Relaxed structures: I41/a CaMoO4(001) on Pnma Sb2S3(100)

3 cells of CaMoO4(001) on 2 of Sb2S3(100), with [110] along [010]; the film is strained by +4.2% and +1.5% in the plane and −1.9% along its normal. The learned potential PET-MAD placed the film on the substrate, for up to three pairs of terminations. DFT then relaxed up to 6 Å on each side of the interface, with the rest of the substrate held and the rest of the film rigid, and the same atoms of each slab alone.

The interface (21 Ca, 21 Mo, 84 O, 48 S and 32 Sb atoms), relaxed in r2SCAN+rVV10:
206
Lattice="-7.6777 0 0 -3.8389 -11.2201 0 0 0 56" pbc="T T F"
S -10.566 -9.139 6.832
S -6.727 -9.139 6.832
Sb -8.645 -10.792 7.522
Sb -4.806 -10.792 7.522
S -8.645 -6.275 7.573
S -4.806 -6.275 7.573
S -6.722 -1.448 8.649
S -2.883 -1.448 8.649
Sb -6.726 -7.391 8.761
Sb -2.887 -7.391 8.761
Sb -8.642 -3.622 9.51
Sb -4.803 -3.622 9.51
S -8.642 -9.914 9.793
S -4.803 -9.914 9.793
S -6.724 -4.971 10.544
S -2.885 -4.971 10.544
Sb -6.729 -0.419 10.885
Sb -2.89 -0.419 10.885
S -4.805 -2.197 11.561
S -0.966 -2.197 11.561
S -6.718 -7.751 12.563
S -2.879 -7.751 12.563
Sb -8.637 -5.997 13.215
Sb -4.799 -5.997 13.215
S -8.637 -10.539 13.487
S -4.799 -10.539 13.487
S -6.718 -4.241 14.336
S -2.879 -4.241 14.336
Sb -10.557 -9.272 14.58
Sb -6.718 -9.272 14.58
Sb -4.799 -1.948 15.236
Sb -0.96 -1.948 15.236
S -8.637 -6.979 15.481
S -4.799 -6.979 15.481
S -6.718 -0.681 16.33
S -2.879 -0.681 16.33
Sb -6.718 -5.224 16.601
Sb -2.879 -5.224 16.601
S -8.637 -3.47 17.254
S -4.799 -3.47 17.254
S -10.557 -9.08 18.285
S -6.718 -9.08 18.285
Sb -8.637 -10.834 18.937
Sb -4.799 -10.834 18.937
S -8.637 -6.291 19.209
S -4.799 -6.291 19.209
S -6.718 -1.369 20.057
S -2.879 -1.369 20.057
Sb -6.718 -7.558 20.302
Sb -2.879 -7.558 20.302
Sb -8.637 -3.662 20.958
Sb -4.799 -3.662 20.958
S -8.637 -9.851 21.202
S -4.799 -9.851 21.202
S -6.718 -4.929 22.051
S -2.879 -4.929 22.051
Sb -6.718 -0.387 22.323
Sb -2.879 -0.387 22.323
S -4.799 -2.14 22.975
S -0.96 -2.14 22.975
S -6.716 -7.802 23.942
S -2.891 -7.81 23.941
Sb -4.803 -6.091 24.595
Sb -8.65 -5.86 24.711
S -4.794 -10.597 24.976
S -8.636 -10.547 24.953
S -6.749 -4.277 25.741
S -2.858 -4.281 25.781
Sb -10.525 -9.13 26.032
Sb -6.759 -9.096 26.046
Sb -0.955 -1.452 26.515
Sb -4.792 -1.646 26.604
S -4.802 -7.173 26.8
S -8.633 -7.099 26.861
S -6.705 -0.595 27.858
S -2.873 -0.601 27.873
Sb -6.708 -5.162 28.045
Sb -2.933 -5.103 28.116
S -4.833 -3.383 28.663
S -8.626 -3.78 28.97
O -7.487 -8.796 30.557
O -10.341 -9.231 30.671
O -6.215 -5.713 30.698
O -3.369 -5.268 30.766
O -2.597 -1.778 30.801
O -7.407 -1.327 30.766
Mo -8.856 -9.052 31.596
Ca -4.937 -1.621 31.642
Mo -4.841 -5.396 31.73
Ca -8.754 -5.292 31.731
Mo -1.141 -1.591 31.745
Ca -4.886 -9.111 31.767
O -8.487 -10.613 32.455
O -9.084 -7.515 32.539
O -5.22 -3.817 32.526
O -8.485 -3.141 32.642
O -1.407 -0.033 32.646
O -4.6 -6.922 32.661
O -3.287 -9.478 33.439
O -6.545 -8.687 33.414
O -7.125 -5.735 33.429
O -2.735 -4.946 33.438
O -6.517 -1.212 33.445
O -3.34 -1.994 33.458
Ca -6.905 -10.935 34.339
Mo -10.675 -10.961 34.398
Mo -6.835 -7.217 34.385
Ca -2.956 -7.226 34.377
Ca -6.829 -3.471 34.361
Mo -3.008 -3.466 34.408
O -9.206 -10.608 35.341
O -8.298 -7.556 35.34
O -5.396 -6.885 35.369
O -4.471 -3.815 35.358
O -1.556 -3.139 35.376
O -0.601 -0.073 35.374
O -6.37 -9.429 36.185
O -3.47 -8.737 36.189
O -2.532 -5.689 36.185
O -7.309 -4.997 36.189
O -6.37 -1.949 36.185
O -3.47 -1.257 36.189
Ca -8.763 -9.084 37.171
Mo -4.922 -9.084 37.158
Mo -8.761 -5.344 37.158
Ca -4.924 -5.343 37.171
Mo -4.922 -1.604 37.158
Ca -1.085 -1.603 37.171
O -4.57 -10.536 38.133
O -5.28 -7.632 38.133
O -8.409 -6.796 38.133
O -1.441 -3.892 38.133
O -4.57 -3.056 38.133
O -5.28 -0.152 38.133
O -7.202 -9.503 38.96
O -10.326 -8.666 38.959
O -3.363 -5.763 38.96
O -6.487 -4.926 38.959
O -7.202 -2.023 38.96
O -2.648 -1.186 38.959
Ca -10.681 -10.955 39.922
Mo -6.842 -10.954 39.935
Ca -6.842 -7.215 39.922
Mo -3.003 -7.214 39.935
Mo -6.842 -3.474 39.935
Ca -3.003 -3.475 39.922
O -5.39 -10.608 40.903
O -4.452 -7.561 40.909
O -9.229 -6.868 40.903
O -8.29 -3.821 40.909
O -5.39 -3.128 40.903
O -4.452 -0.08 40.909
O -10.209 -9.429 41.729
O -7.309 -8.737 41.733
O -6.37 -5.689 41.729
O -3.47 -4.997 41.733
O -2.532 -1.949 41.729
O -7.309 -1.257 41.733
Mo -8.761 -9.084 42.702
Ca -4.924 -9.084 42.715
Ca -8.763 -5.343 42.715
Mo -4.922 -5.344 42.702
Ca -4.924 -1.603 42.715
Mo -1.083 -1.604 42.702
O -8.409 -10.536 43.677
O -9.119 -7.632 43.677
O -4.57 -6.796 43.677
O -5.28 -3.892 43.677
O -8.409 -3.056 43.677
O -1.441 -0.152 43.677
O -3.333 -9.518 44.524
O -6.519 -8.649 44.522
O -7.172 -5.778 44.524
O -2.68 -4.909 44.522
O -3.333 -2.038 44.524
O -6.519 -1.169 44.522
Mo -10.683 -10.954 45.514
Ca -6.845 -10.956 45.506
Mo -6.844 -7.214 45.514
Ca -3.006 -7.216 45.506
Ca -6.845 -3.476 45.506
Mo -3.005 -3.474 45.514
O -9.167 -10.665 46.426
O -8.359 -7.505 46.428
O -5.328 -6.925 46.426
O -4.52 -3.765 46.428
O -1.49 -3.185 46.426
O -0.681 -0.025 46.428
O -6.506 -9.356 47.321
O -3.343 -8.813 47.325
O -2.667 -5.616 47.321
O -7.182 -5.073 47.325
O -6.506 -1.876 47.321
O -3.343 -1.333 47.325
Ca -8.765 -9.085 48.135
Ca -4.926 -5.345 48.135
Ca -1.087 -1.605 48.135
Mo -4.925 -9.085 48.192
Mo -8.764 -5.345 48.192
Mo -4.925 -1.605 48.192
O -4.739 -10.519 49.171
O -5.11 -7.652 49.174
O -8.578 -6.779 49.171
O -8.949 -3.912 49.174
O -4.739 -3.039 49.171
O -5.11 -0.172 49.174

The strained slab of I41/a CaMoO4(001) alone (21 Ca, 21 Mo and 84 O atoms), relaxed in r2SCAN+rVV10:
126
Lattice="-7.6777 0 0 -3.8389 -11.2201 0 0 0 32" pbc="T T F"
O -10.19 -9.301 6.764
O -7.333 -8.872 6.763
O -6.351 -5.561 6.764
O -3.494 -5.132 6.763
O -2.512 -1.821 6.764
O -7.333 -1.391 6.763
Mo -8.761 -9.087 7.74
Mo -4.922 -5.347 7.74
Mo -1.083 -1.607 7.74
Ca -4.92 -9.088 7.821
Ca -8.759 -5.348 7.821
Ca -4.92 -1.608 7.821
O -8.458 -10.643 8.635
O -9.062 -7.531 8.637
O -4.619 -6.904 8.635
O -5.223 -3.791 8.637
O -8.458 -3.163 8.635
O -1.384 -0.051 8.637
O -3.302 -9.479 9.516
O -6.538 -8.697 9.514
O -7.141 -5.739 9.516
O -2.699 -4.957 9.514
O -3.302 -1.999 9.516
O -6.538 -1.217 9.514
Ca -6.839 -10.958 10.43
Ca -3 -7.218 10.43
Ca -6.839 -3.478 10.43
Mo -10.675 -10.958 10.471
Mo -6.836 -7.218 10.471
Mo -2.997 -3.478 10.471
O -9.218 -10.62 11.43
O -8.29 -7.558 11.433
O -5.379 -6.88 11.43
O -4.451 -3.818 11.433
O -1.54 -3.14 11.43
O -0.613 -0.077 11.433
O -6.364 -9.435 12.262
O -3.464 -8.743 12.267
O -2.526 -5.696 12.262
O -7.303 -5.003 12.267
O -6.364 -1.955 12.262
O -3.464 -1.263 12.267
Ca -8.757 -9.09 13.249
Mo -4.916 -9.09 13.236
Mo -8.755 -5.35 13.236
Ca -4.918 -5.35 13.249
Mo -4.916 -1.61 13.236
Ca -1.079 -1.61 13.249
O -4.564 -10.543 14.211
O -5.274 -7.639 14.211
O -8.403 -6.803 14.211
O -1.435 -3.899 14.211
O -4.564 -3.063 14.211
O -5.274 -0.159 14.211
O -7.196 -9.509 15.038
O -10.32 -8.672 15.037
O -3.357 -5.769 15.038
O -6.481 -4.932 15.037
O -7.196 -2.029 15.038
O -2.642 -1.192 15.037
Ca -10.674 -10.962 16
Mo -6.836 -10.96 16.013
Ca -6.836 -7.222 16
Mo -2.997 -7.22 16.013
Mo -6.836 -3.48 16.013
Ca -2.997 -3.482 16
O -5.384 -10.614 16.981
O -4.446 -7.567 16.987
O -9.223 -6.874 16.981
O -8.284 -3.827 16.987
O -5.384 -3.134 16.981
O -4.445 -0.087 16.987
O -10.203 -9.435 17.806
O -7.303 -8.743 17.811
O -6.364 -5.696 17.806
O -3.464 -5.003 17.811
O -2.526 -1.955 17.806
O -7.303 -1.263 17.811
Mo -8.755 -9.09 18.78
Ca -4.918 -9.09 18.793
Mo -4.916 -5.35 18.78
Ca -8.757 -5.35 18.793
Ca -4.918 -1.61 18.793
Mo -1.077 -1.61 18.78
O -8.403 -10.543 19.755
O -9.113 -7.639 19.755
O -4.564 -6.803 19.755
O -5.274 -3.899 19.755
O -8.403 -3.063 19.755
O -1.435 -0.159 19.755
O -3.327 -9.525 20.602
O -6.513 -8.656 20.6
O -7.165 -5.785 20.602
O -2.674 -4.916 20.6
O -3.327 -2.045 20.602
O -6.513 -1.175 20.6
Mo -10.677 -10.961 21.592
Ca -6.839 -10.962 21.584
Mo -6.838 -7.221 21.592
Ca -3 -7.222 21.584
Ca -6.839 -3.482 21.584
Mo -2.999 -3.481 21.592
O -9.161 -10.672 22.504
O -8.353 -7.512 22.506
O -5.322 -6.932 22.504
O -4.514 -3.772 22.506
O -1.484 -3.192 22.504
O -0.675 -0.032 22.506
O -6.5 -9.362 23.399
O -3.337 -8.82 23.404
O -2.661 -5.622 23.399
O -7.175 -5.08 23.404
O -6.5 -1.882 23.399
O -3.337 -1.34 23.404
Ca -8.759 -9.091 24.213
Ca -4.92 -5.351 24.213
Ca -1.081 -1.611 24.213
Mo -4.919 -9.092 24.27
Mo -8.758 -5.352 24.27
Mo -4.919 -1.612 24.27
O -4.732 -10.526 25.249
O -8.571 -6.786 25.249
O -4.733 -3.046 25.249
O -5.104 -7.659 25.252
O -8.943 -3.918 25.252
O -5.104 -0.178 25.252
